Relaxed surfaces of CaAl3 (P63/mmc)

Miller indices refer to the conventional cell with roughly a = 6.6 Å, c = 4.6 Å. A slab's termination, or an adsorbate's site, needn't be the most stable one. Unless it was free, the lattice is the bulk crystal's, which may come from another functional.

A (10-10) slab (18 Al and 6 Ca atoms), relaxed in r2SCAN:
24
Lattice="4.5607 0 0 0 6.5279 0 0 0 30.0956" pbc="T T F"
Ca 1.14 3.264 7.627
Al 1.14 0 7.864
Al 3.421 1.351 8.607
Al 3.421 5.177 8.607
Al 1.14 1.367 10.248
Al 1.14 5.161 10.248
Al 3.421 0 10.995
Ca 3.421 3.264 11.292
Ca 1.14 0 13.203
Al 1.14 3.264 13.455
Al 3.421 1.896 14.247
Al 3.421 4.632 14.247
Al 1.14 1.896 15.849
Al 1.14 4.632 15.849
Al 3.421 3.264 16.64
Ca 3.421 0 16.893
Ca 1.14 3.264 18.804
Al 1.14 0 19.101
Al 3.421 1.367 19.848
Al 3.421 5.161 19.848
Al 1.14 1.351 21.489
Al 1.14 5.177 21.489
Al 3.421 0 22.232
Ca 3.421 3.264 22.469

A (11-20) slab (24 Al and 8 Ca atoms), relaxed in r2SCAN:
32
Lattice="4.5607 0 0 0 11.3067 0 0 0 27.5916" pbc="T T F"
Al 1.14 0.796 7.6
Al 3.421 10.511 7.6
Al 3.421 1.59 8.891
Al 1.14 9.716 8.891
Ca 1.14 3.743 8.962
Ca 3.421 7.564 8.962
Al 1.14 0.761 10.319
Al 3.421 10.545 10.319
Al 3.421 4.87 10.788
Al 1.14 6.437 10.788
Ca 3.421 1.908 12.19
Al 1.14 4.059 12.165
Al 3.421 7.247 12.165
Ca 1.14 9.399 12.19
Al 3.421 4.864 13.537
Al 1.14 6.442 13.537
Al 1.14 0.789 14.054
Al 3.421 10.518 14.054
Al 3.421 1.594 15.426
Ca 1.14 3.746 15.402
Ca 3.421 7.561 15.402
Al 1.14 9.713 15.426
Al 1.14 0.783 16.803
Al 3.421 10.523 16.803
Al 3.421 4.892 17.273
Al 1.14 6.415 17.273
Ca 3.421 1.91 18.63
Ca 1.14 9.396 18.63
Al 1.14 4.063 18.701
Al 3.421 7.244 18.701
Al 3.421 4.857 19.991
Al 1.14 6.449 19.991

A (30-31) slab (42 Al and 14 Ca atoms), relaxed in r2SCAN:
56
Lattice="6.5279 0 0 3.264 14.804 0 0 0 28.0823" pbc="T T F"
Ca 6.537 12.386 7.607
Al 4.644 10 7.805
Al 8.431 10 7.805
Al 3.274 12.293 7.883
Ca 3.272 1.696 9.304
Al 4.641 14.059 9.412
Al 8.433 14.06 9.411
Al 6.537 1.648 9.559
Al 3.273 8.976 9.912
Ca 6.537 8.671 10.059
Al 4.71 11.287 10.153
Al 8.365 11.288 10.152
Ca 3.267 5.953 10.98
Al 1.378 3.428 11.113
Al 5.162 3.429 11.113
Al 6.532 5.782 11.258
Al 3.272 13.106 11.63
Al 1.396 0.713 11.787
Al 5.147 0.714 11.787
Ca 6.536 13.058 11.92
Ca 3.264 10.164 12.834
Al 5.163 7.668 12.868
Al 7.896 7.665 12.869
Al 6.528 10.094 12.936
Al 6.532 2.52 13.33
Al 1.373 4.953 13.472
Al 5.161 4.955 13.471
Ca 3.269 2.447 13.59
Ca 3.259 14.414 14.492
Al 5.155 11.907 14.61
Al 7.895 11.905 14.611
Al 6.523 14.34 14.753
Al 6.528 6.766 15.146
Ca 3.264 6.696 15.248
Al 5.16 9.195 15.213
Al 7.893 9.192 15.214
Ca 6.52 3.802 16.162
Al 1.868 1.343 16.295
Al 4.645 1.342 16.296
Al 3.256 3.754 16.452
Al 6.524 11.078 16.824
Al 5.15 13.432 16.969
Al 7.894 13.431 16.969
Ca 3.261 10.907 17.102
Al 1.818 5.573 17.929
Al 4.691 5.572 17.931
Ca 6.519 8.19 18.024
Al 3.255 7.885 18.171
Al 3.255 0.408 18.524
Al 1.887 2.801 18.67
Al 4.623 2.801 18.672
Ca 6.52 0.36 18.778
Al 3.254 4.567 20.2
Al 1.884 6.86 20.278
Al 4.625 6.861 20.277
Ca 6.519 4.475 20.475
